Relaxed surfaces of PtSbTe (P213)

Miller indices refer to the conventional cell with roughly a = 6.6 Å. A slab's termination, or an adsorbate's site, needn't be the most stable one. Unless it was free, the lattice is the bulk crystal's, which may come from another functional.

A (100) slab with O added as an adsorbate (OPt8Sb8Te8), relaxed in RPBE with the first 16 atoms held:
25
Lattice="6.6913 0 0 0 6.6913 0 0 0 26.0139" pbc="T T F"
Te 2.401 2.333 5.9
Sb 0.927 5.604 5.878
Pt 0.03 3.275 6.894
Pt 3.226 6.563 6.92
Te 5.862 0.723 7.418
Sb 4.159 4.092 7.436
Sb 2.473 0.975 9.273
Te 0.881 4.346 9.286
Pt 3.377 3.444 10.059
Pt 0.03 0.167 10.164
Sb 5.863 2.641 10.896
Te 4.183 5.983 10.944
Te 2.508 2.638 12.57
Sb 0.828 5.987 12.617
Pt 6.661 3.512 13.35
Pt 3.314 0.098 13.455
Te 5.819 0.997 14.251
Sb 4.199 4.338 14.26
Sb 2.593 0.8 16.028
Te 0.884 4.094 15.984
Pt 3.354 3.351 16.638
Pt 0.122 6.633 16.632
Te 4.34 5.816 17.59
Sb 6.602 2.162 18.022
O 4.69 2.601 18.009

A (100) slab with O added as an adsorbate (OPt8Sb8Te8), relaxed in RPBE with the first 16 atoms held:
25
Lattice="6.6913 0 0 0 6.6913 0 0 0 26.0139" pbc="T T F"
Te 2.401 2.333 5.9
Sb 0.927 5.604 5.878
Pt 0.03 3.275 6.894
Pt 3.226 6.563 6.92
Te 5.862 0.723 7.418
Sb 4.159 4.092 7.436
Sb 2.473 0.975 9.273
Te 0.881 4.346 9.286
Pt 3.377 3.444 10.059
Pt 0.03 0.167 10.164
Sb 5.863 2.641 10.896
Te 4.183 5.983 10.944
Te 2.508 2.638 12.57
Sb 0.828 5.987 12.617
Pt 6.661 3.512 13.35
Pt 3.314 0.098 13.455
Te 5.788 1.004 14.225
Sb 4.227 4.328 14.227
Sb 2.428 0.891 16.019
Te 0.874 4.085 16.083
Pt 3.54 3.266 16.579
Pt 6.63 6.607 16.599
Sb 5.827 2.261 17.626
O 3.162 6.689 17.701
Te 4.642 5.381 17.885

A (100) slab with O added as an adsorbate (OPt8Sb8Te8), relaxed in RPBE with the first 16 atoms held:
25
Lattice="6.6913 0 0 0 6.6913 0 0 0 26.0139" pbc="T T F"
Te 2.401 2.333 5.9
Sb 0.927 5.604 5.878
Pt 0.03 3.275 6.894
Pt 3.226 6.563 6.92
Te 5.862 0.723 7.418
Sb 4.159 4.092 7.436
Sb 2.473 0.975 9.273
Te 0.881 4.346 9.286
Pt 3.377 3.444 10.059
Pt 0.03 0.167 10.164
Sb 5.863 2.641 10.896
Te 4.183 5.983 10.944
Te 2.508 2.638 12.57
Sb 0.828 5.987 12.617
Pt 6.661 3.512 13.35
Pt 3.314 0.098 13.455
Te 5.812 0.989 14.214
Sb 4.216 4.327 14.245
Te 0.871 4.093 16.03
Sb 2.549 0.72 16.091
Pt 3.443 3.235 16.588
Pt 0.003 6.56 16.639
Sb 5.731 2.206 17.603
Te 4.312 5.636 17.632
O 5.999 2.746 19.35

A (100) slab with CO added as an adsorbate (COPt8Sb8Te8), relaxed in RPBE with the first 16 atoms held:
26
Lattice="6.6913 0 0 0 6.6913 0 0 0 26.0139" pbc="T T F"
Te 2.401 2.333 5.9
Sb 0.927 5.604 5.878
Pt 0.03 3.275 6.894
Pt 3.226 6.563 6.92
Te 5.862 0.723 7.418
Sb 4.159 4.092 7.436
Sb 2.473 0.975 9.273
Te 0.881 4.346 9.286
Pt 3.377 3.444 10.059
Pt 0.03 0.167 10.164
Sb 5.863 2.641 10.896
Te 4.183 5.983 10.944
Te 2.508 2.638 12.57
Sb 0.828 5.987 12.617
Pt 6.661 3.512 13.35
Pt 3.314 0.098 13.455
Sb 4.206 4.332 14.206
Te 5.834 0.972 14.354
Sb 2.544 0.895 15.979
Te 0.752 4.171 16.027
Pt 3.328 3.381 16.578
Pt 6.646 0.151 16.855
Sb 5.604 2.629 17.705
Te 4.034 5.791 17.704
C 0.516 6.628 18.662
O 0.779 6.512 19.781
